Relaxed surfaces of GeBe2Te4 (P-42c)

Miller indices refer to the conventional cell with roughly a = 5.7 Å, c = 11.4 Å. A slab's termination, or an adsorbate's site, needn't be the most stable one. Unless it was free, the lattice is the bulk crystal's, which may come from another functional.

A (100) slab (8 Be, 4 Ge and 16 Te atoms), relaxed in r2SCAN+rVV10 with the first 10 atoms held:
28
Lattice="5.693 0 0 0 11.4371 0 0 0 25.7151" pbc="T T F"
Ge 0 0 11.364
Be 2.846 2.859 11.364
Ge 0 5.719 11.364
Te 1.528 7.263 12.823
Te 4.165 9.893 12.823
Te 1.458 1.545 12.892
Te 4.234 4.174 12.892
Be 2.846 0 14.211
Be 2.846 5.719 14.211
Be 0 8.578 14.211
Te 1.81 7.498 7.036
Te 3.883 9.657 7.036
Be 0 8.578 8.32
Be 2.585 6.155 8.854
Be 3.108 11 8.854
Te 4.225 1.481 9.725
Te 1.468 4.238 9.725
Te 4.334 7.287 9.854
Te 1.359 9.868 9.854
Te 4.17 1.518 15.452
Te 1.523 4.201 15.452
Te 4.198 7.2 15.616
Te 1.495 9.955 15.616
Be 2.846 2.859 16.942
Ge 0.378 5.925 17.147
Ge 5.315 11.23 17.147
Te 1.026 1.889 18.411
Te 4.667 3.829 18.411

A (100) slab (8 Be, 4 Ge and 16 Te atoms), relaxed in r2SCAN+rVV10 with the first 14 atoms held:
28
Lattice="5.693 0 0 0 11.4371 0 0 0 24.1874" pbc="T T F"
Be 2.846 0 9.976
Be 2.846 5.719 9.976
Be 0 8.578 9.976
Te 4.234 1.545 11.295
Te 1.458 4.174 11.295
Te 4.165 7.263 11.364
Te 1.528 9.893 11.364
Ge 0 0 12.823
Be 2.846 2.859 12.823
Ge 0 5.719 12.823
Te 1.528 7.263 14.281
Te 4.165 9.893 14.281
Te 1.458 1.545 14.351
Te 4.234 4.174 14.351
Te 1.655 0.901 7.994
Te 4.038 4.817 7.994
Be 2.846 2.859 8.113
Ge 4.776 1.178 8.496
Ge 0.917 4.54 8.496
Te 1.429 7.17 8.567
Te 4.264 9.985 8.567
Be 2.901 0.038 15.705
Be 2.792 5.681 15.705
Be 0 8.578 15.685
Te 3.829 1.846 17.039
Te 1.864 3.872 17.039
Te 3.868 7.552 17.063
Te 1.825 9.604 17.063

A (113) slab (16 Be, 8 Ge and 32 Te atoms), relaxed in r2SCAN+rVV10 with the first 23 atoms held:
56
Lattice="8.0511 0 0 4.0255 16.6328 0 0 0 25.7952" pbc="T T F"
Te 8.1 4.614 10.723
Te 3.977 4.471 10.858
Be 4.026 2.019 11.053
Ge 8.051 2.019 11.053
Te 1.914 7.776 11.349
Te 6.137 7.847 11.282
Be 6.038 5.446 11.745
Te 3.977 11.469 12.107
Te 8.1 11.326 12.242
Ge 4.026 8.874 12.437
Be 8.051 8.874 12.437
Te 10.163 14.631 12.733
Te 5.94 14.702 12.666
Be 6.038 12.301 13.129
Te 4.074 1.691 13.491
Te 8.002 1.548 13.626
Be 4.026 15.729 13.821
Ge 8.051 15.729 13.821
Te 2.111 4.924 14.05
Te 5.94 4.853 14.117
Be 2.013 2.523 14.513
Te 8.002 8.546 14.875
Te 4.074 8.403 15.01
Te 6.239 4.345 6.92
Te 3.48 7.242 7.542
Te 2.021 3.241 7.648
Te 8.749 7.061 7.551
Ge 4.152 4.778 8.31
Be 8.159 4.773 8.339
Te 5.973 10.834 8.427
Te 10.169 10.86 8.479
Be 10.037 8.555 9.111
Te 8.139 14.384 9.158
Te 2.124 1.154 9.63
Ge 7.981 11.846 9.64
Be 4.127 11.804 9.674
Te 4.146 14.237 9.752
Te 5.952 0.981 9.86
Be 10.062 15.175 10.374
Ge 8.116 5.983 15.135
Be 3.924 5.983 15.219
Be 10.087 9.496 15.357
Te 6.149 11.802 15.54
Te 10.141 11.797 15.697
Be 8.145 12.949 16.047
Te 4.125 15.438 16.241
Te 7.994 15.269 16.553
Be 10.07 16.31 16.647
Be 5.768 4.574 16.757
Te 1.939 1.908 16.896
Ge 4.177 12.85 17.107
Te 5.97 2.044 17.327
Be 8.066 3.132 17.389
Te 3.887 5.704 17.639
Te 7.829 5.469 17.698
Ge 3.65 3.173 18.542

A (110) slab (12 Be, 6 Ge and 24 Te atoms), relaxed in r2SCAN+rVV10:
42
Lattice="8.0511 0 0 0 11.4371 0 0 0 26.534" pbc="T T F"
Te 7.861 1.493 7.135
Te 3.963 1.933 7.752
Be 6.144 2.818 7.97
Te 6.209 5.168 8.262
Te 2.046 9.868 8.81
Ge 0.506 6.352 9.019
Te 5.846 9.846 9.133
Te 2.499 3.911 9.249
Ge 8.025 11.338 9.153
Be 3.873 11.374 9.365
Be 4.364 5.378 9.668
Te 3.828 7.215 11.05
Be 5.902 8.565 11.239
Te 4.042 1.346 11.336
Te 7.934 1.426 11.278
Be 2.001 2.612 11.329
Te 7.937 7.24 11.46
Te 6.038 4.076 13.142
Ge 3.914 5.589 13.111
Te 1.823 9.788 13.242
Be 7.926 11.354 13.235
Te 1.823 4.07 13.292
Be 7.926 5.636 13.299
Te 6.038 9.794 13.392
Ge 3.914 11.307 13.423
Te 7.937 1.522 15.074
Te 4.042 7.064 15.198
Be 2.001 8.331 15.205
Be 5.902 2.847 15.295
Te 7.934 7.145 15.256
Te 3.828 1.497 15.484
Be 4.364 11.097 16.866
Be 3.873 5.656 17.169
Te 2.499 9.629 17.285
Te 5.846 4.127 17.401
Ge 8.025 5.62 17.381
Ge 0.506 0.633 17.515
Te 2.046 4.149 17.724
Te 6.209 10.886 18.272
Be 6.144 8.536 18.564
Te 3.963 7.652 18.782
Te 7.861 7.212 19.399

A (112) slab (16 Be, 8 Ge and 32 Te atoms), relaxed in r2SCAN+rVV10 with the first 28 atoms held:
56
Lattice="8.0511 0 0 0 13.9867 0 0 0 25.0642" pbc="T T F"
Te 5.94 3.483 10.422
Te 6.137 10.476 10.422
Te 3.977 0.203 10.513
Te 2.111 3.427 10.502
Te 0.049 7.196 10.513
Te 1.914 10.42 10.502
Te 0.049 0.089 10.675
Te 3.977 7.083 10.675
Be 6.038 1.221 11.351
Ge 0 4.718 11.351
Be 4.026 4.718 11.351
Be 6.038 8.215 11.351
Be 0 11.711 11.351
Ge 4.026 11.711 11.351
Te 1.914 1.166 13.713
Te 2.111 8.159 13.713
Te 6.137 1.11 13.793
Te 4.074 4.879 13.805
Te 5.94 8.103 13.793
Te 8.002 11.872 13.805
Te 8.002 4.765 13.966
Te 4.074 11.759 13.966
Be 0 2.401 14.643
Ge 4.026 2.401 14.643
Be 2.013 5.897 14.643
Ge 0 9.394 14.643
Be 4.026 9.394 14.643
Be 2.013 12.891 14.643
Te 0.623 2.295 6.839
Te 3.403 9.289 6.839
Te 3.442 2.19 6.921
Te 6.155 6.191 6.867
Te 0.584 9.184 6.921
Te 5.921 13.184 6.867
Te 1.94 5.765 7.088
Te 2.085 12.758 7.088
Be 3.967 0.041 8.068
Ge 8.03 -0.001 8.051
Be 0.059 7.034 8.068
Ge 4.047 6.992 8.051
Be 2.083 3.714 8.2
Be 1.943 10.708 8.2
Te 0.123 2.536 17.07
Te 1.935 5.817 17.098
Te 3.903 9.53 17.07
Te 2.091 12.81 17.098
Be 4.102 0.022 17.333
Te 3.987 2.415 17.299
Te 5.968 5.848 17.276
Be 7.975 7.015 17.333
Te 0.038 9.408 17.299
Te 6.108 12.842 17.276
Be 6.095 3.513 17.374
Be 5.982 10.506 17.374
Ge 0.148 0.196 18.417
Ge 3.877 7.189 18.417

A (101) slab (12 Be, 6 Ge and 24 Te atoms), relaxed in r2SCAN+rVV10:
42
Lattice="5.693 0 0 0 12.7756 0 0 0 28.3599" pbc="T T F"
Te 4.25 12.246 7.072
Te 1.697 5.965 7.337
Te 1.478 1.941 8.245
Te 3.976 8.099 8.203
Be 2.575 4.061 8.346
Ge 5.396 10.359 8.256
Be 2.955 0.145 9.03
Be 0.006 6.471 8.985
Te 4.32 4.619 9.784
Te 1.595 11.006 9.858
Be 2.828 8.928 10.324
Ge 0.064 2.548 10.379
Te 1.449 7.018 10.87
Te 4.261 0.531 11.04
Te 4.231 9.72 12.208
Te 1.578 3.314 12.36
Be 2.878 1.312 12.917
Ge 0.029 7.708 12.933
Te 1.475 12.109 13.36
Te 4.184 5.68 13.517
Be 0.011 3.874 14.18
Be 2.852 10.262 14.18
Te 4.184 2.068 14.843
Te 1.475 8.414 15
Ge 0.029 0.039 15.426
Be 2.878 6.435 15.443
Te 1.578 4.434 16
Te 4.231 10.803 16.151
Te 4.261 7.216 17.32
Te 1.449 0.729 17.49
Ge 0.064 5.199 17.981
Be 2.828 11.596 18.036
Te 1.595 9.517 18.502
Te 4.32 3.129 18.576
Be 2.955 7.602 19.33
Be 0.006 1.277 19.375
Be 2.575 3.687 20.014
Te 1.478 5.807 20.115
Ge 5.396 10.165 20.104
Te 3.976 12.424 20.156
Te 1.697 1.782 21.023
Te 4.25 8.278 21.288

A (211) slab (20 Be, 10 Ge and 40 Te atoms), relaxed in r2SCAN+rVV10 with the first 32 atoms held:
70
Lattice="12.7756 0 0 5.0737 11.675 0 0 0 28.2897" pbc="T T F"
Be 3.828 3.888 11.479
Be 12.753 9.726 11.479
Te 7.183 0.433 11.738
Te 3.27 6.23 11.921
Ge 12.776 2.776 12.1
Be 8.925 8.614 12.1
Te 8.16 10.942 12.31
Te 12.074 5.282 12.371
Te 4.569 9.796 12.951
Te 8.358 3.917 13.133
Ge 5.119 0.551 13.343
Be 14.044 6.389 13.343
Te 13.249 8.697 13.643
Te 4.387 3.037 13.704
Be 10.216 5.276 13.964
Be 6.365 11.114 13.964
Te 9.72 7.659 14.223
Te 13.508 1.78 14.406
Be 6.388 4.164 14.585
Ge 15.312 10.002 14.585
Te 5.624 6.493 14.795
Te 9.537 0.832 14.856
Te 14.808 5.346 15.436
Te 10.895 11.143 15.619
Be 11.507 1.939 15.828
Ge 7.656 7.777 15.828
Te 10.712 4.248 16.128
Te 6.923 10.262 16.189
Be 7.679 0.827 16.449
Be 3.828 6.664 16.449
Te 7.183 3.209 16.709
Te 16.045 9.006 16.891
Te 12.005 2.9 7.26
Te 8.374 1.567 7.929
Te 4.498 7.218 7.943
Be 9.866 3.378 8.236
Te 13.316 6.202 8.36
Ge 11.076 0.675 8.481
Be 13.472 3.965 8.836
Te 9.494 5.469 9.132
Be 5.827 8.448 9.41
Te 5.717 10.8 9.44
Ge 15.316 7.217 9.592
Be 6.97 1.797 9.836
Te 5.632 3.774 9.775
Te 14.618 9.73 9.916
Te 1.98 2.65 10.387
Te 10.845 8.528 10.666
Ge 7.656 5.101 10.852
Be 16.575 10.817 10.965
Te 10.725 1.495 11.062
Te 6.881 7.548 11.335
Be 8.958 11.464 16.991
Ge 12.826 5.308 17.09
Te 3.219 2.072 17.246
Be 13.827 9.307 17.733
Te 12.065 1.278 18.161
Te 8.338 6.726 18.167
Te 12.35 7.563 18.368
Be 10.083 8.314 18.463
Te 13.073 11.336 18.566
Ge 5.304 3.116 18.66
Te 4.348 5.722 18.665
Be 1.625 1.827 18.955
Be 6.168 7.177 19.128
Te 12.854 3.736 19.235
Te 9.922 10.563 19.172
Ge 7.393 10.577 20.11
Te 5.554 8.925 20.536
Te 1.959 1.109 21.229

A (210) slab (20 Be, 10 Ge and 40 Te atoms), relaxed in r2SCAN+rVV10 with the first 25 atoms held:
70
Lattice="11.4371 0 0 0 12.7298 0 0 0 27.0208" pbc="T T F"
Be 2.859 0 11.507
Be 0 6.365 11.507
Be 5.719 6.365 11.507
Te 4.174 8.196 12.066
Te 7.263 1.832 12.222
Te 9.893 8.165 12.159
Te 1.545 1.925 12.253
Be 8.578 3.819 12.78
Ge 0 10.184 12.78
Ge 5.719 10.184 12.78
Te 1.545 5.713 13.308
Te 7.263 5.806 13.339
Te 9.893 12.202 13.402
Te 4.174 12.172 13.494
Be 0 1.273 14.053
Be 5.719 1.273 14.053
Be 2.859 7.638 14.053
Te 4.174 3.104 14.612
Te 9.893 3.073 14.705
Te 7.263 9.47 14.768
Te 1.545 9.563 14.799
Ge 0 5.092 15.326
Ge 5.719 5.092 15.326
Be 8.578 11.457 15.326
Te 1.545 0.621 15.854
Te 7.653 11.712 7.367
Te 4.201 9.736 7.964
Te 7.185 3.045 8.108
Te 1.712 3.806 8.083
Ge 10.988 5.589 8.192
Be 8.366 1.045 8.287
Te 9.661 9.914 8.343
Te 10.711 0.895 8.561
Ge 4.675 7.367 8.653
Be 5.754 11.29 9.005
Be 3.006 5.608 9.198
Te 4.206 0.517 9.458
Te 1.207 7.227 9.548
Be 11.058 11.497 9.465
Te 7.13 6.949 9.574
Ge 0.338 2.729 10.115
Ge 5.746 2.539 10.183
Be 8.437 8.909 10.277
Te 9.971 4.554 10.725
Te 1.506 10.82 10.721
Te 7.225 10.892 10.864
Te 4.198 4.543 11.009
Te 9.836 7.152 15.766
Te 7.175 0.649 15.883
Te 4.151 7.075 16.019
Be 11.349 8.925 16.534
Be 2.924 2.478 16.609
Be 5.702 8.846 16.654
Te 7.481 4.305 17.151
Te 1.666 4.438 17.252
Te 9.847 10.792 17.289
Te 4.104 10.587 17.364
Be 8.685 6.415 17.784
Ge 11.39 0.168 17.935
Ge 5.836 12.677 18.161
Te 1.297 7.925 18.264
Be 11.216 4.116 18.65
Be 5.602 4.18 18.601
Te 6.989 7.979 18.591
Te 4.242 2.168 18.653
Be 2.18 10.177 18.763
Te 9.978 2.151 18.927
Te 10.539 6.281 19.495
Te 5.156 6.181 19.707
Te 1.325 12.027 19.907

A (103) slab (16 Be, 8 Ge and 32 Te atoms), relaxed in r2SCAN+rVV10:
56
Lattice="5.693 0 0 0 20.5547 0 0 0 26.3689" pbc="T T F"
Te 1.379 2.105 7.035
Te 4.039 12.377 7.115
Te 4.501 16.528 7.53
Te 1.58 6.07 7.752
Be 2.469 3.954 8.07
Ge 5.301 14.246 8.141
Te 1.484 9.935 8.608
Te 4.175 20.137 8.688
Be 2.597 7.807 8.828
Be 5.488 18.18 8.905
Ge 0.084 1.644 9.159
Be 2.882 11.857 9.231
Te 4.285 3.766 9.646
Te 1.557 13.931 9.789
Te 1.627 17.792 10.327
Te 4.344 7.368 10.355
Ge 0.026 9.558 10.764
Be 2.888 19.861 10.793
Te 4.199 11.622 11.298
Te 1.492 1.224 11.359
Be 2.912 3.219 11.591
Be 0.039 13.505 11.697
Te 1.506 5.222 11.776
Te 4.226 15.405 11.934
Be 2.909 7.155 12.36
Ge 0.087 17.463 12.448
Te 1.588 9.193 12.839
Te 4.284 19.581 12.806
Te 1.588 13.081 13.53
Te 4.284 2.693 13.563
Ge 0.087 4.81 13.92
Be 2.909 15.119 14.009
Te 4.226 6.869 14.435
Te 1.506 17.052 14.593
Be 0.039 8.768 14.672
Be 2.912 19.055 14.778
Te 1.492 0.495 15.01
Te 4.199 10.652 15.071
Be 2.888 2.413 15.576
Ge 0.026 12.716 15.605
Te 1.627 4.481 16.042
Te 4.344 14.906 16.014
Te 1.557 8.343 16.58
Te 4.285 18.507 16.723
Be 2.882 10.416 17.138
Ge 0.084 0.075 17.21
Be 5.488 4.094 17.464
Be 2.597 14.466 17.541
Te 4.175 2.137 17.681
Te 1.484 12.338 17.761
Ge 5.301 8.027 18.228
Be 2.469 18.32 18.299
Te 1.58 16.204 18.617
Te 4.501 5.746 18.839
Te 4.039 9.897 19.254
Te 1.379 20.168 19.334

A (201) slab (16 Be, 8 Ge and 32 Te atoms), relaxed in r2SCAN+rVV10 with the first 25 atoms held:
56
Lattice="5.693 0 0 0 23.572 0 0 0 27.3922" pbc="T T F"
Te 4.165 17.124 11.34
Te 1.528 5.321 11.409
Be 2.846 12.498 11.692
Te 4.165 7.873 12.044
Te 1.528 19.676 11.976
Be 2.846 3.487 12.383
Ge 0 15.273 12.383
Te 4.234 22.69 12.654
Te 1.458 10.853 12.857
Be 0 6.262 13.073
Te 1.458 1.67 13.29
Te 4.234 13.405 13.492
Be 2.846 9.036 13.764
Ge 0 20.822 13.764
Te 4.165 4.65 14.103
Te 1.528 16.419 14.171
Be 2.846 0.025 14.454
Te 1.528 7.202 14.738
Te 4.165 18.971 14.806
Ge 0 2.799 15.145
Be 2.846 14.585 15.145
Te 4.234 10.216 15.417
Te 1.458 21.952 15.619
Be 0 17.36 15.835
Te 1.458 12.768 16.052
Te 4.691 0.838 7.362
Te 1.054 2.707 7.856
Ge 0.362 22.072 8.072
Te 1.566 17.861 8.661
Be 2.856 1.395 9.044
Te 4.148 20.385 9.212
Ge 5.344 4.443 9.584
Te 4.025 11.384 9.895
Be 2.456 16.21 10.024
Te 1.548 23.257 10.138
Be 5.691 18.785 10.236
Te 1.393 14.101 10.468
Te 4.19 2.353 10.797
Ge 5.689 9.738 10.945
Be 2.89 21.46 11.003
Be 2.475 19.858 16.133
Te 4.23 0.988 16.399
Ge 0.106 8.472 16.484
Te 1.371 3.993 16.961
Te 3.997 15.894 16.998
Be 2.915 11.114 17.266
Te 1.529 18.233 17.474
Te 4.406 6.569 17.552
Be 3.12 2.669 17.662
Ge 5.46 13.816 17.68
Te 1.499 9.455 18.497
Be 0.034 4.93 18.732
Be 2.654 7.392 18.799
Te 4.186 12.135 19.065
Te 3.892 3.595 19.744
Te 1.892 5.629 20.238
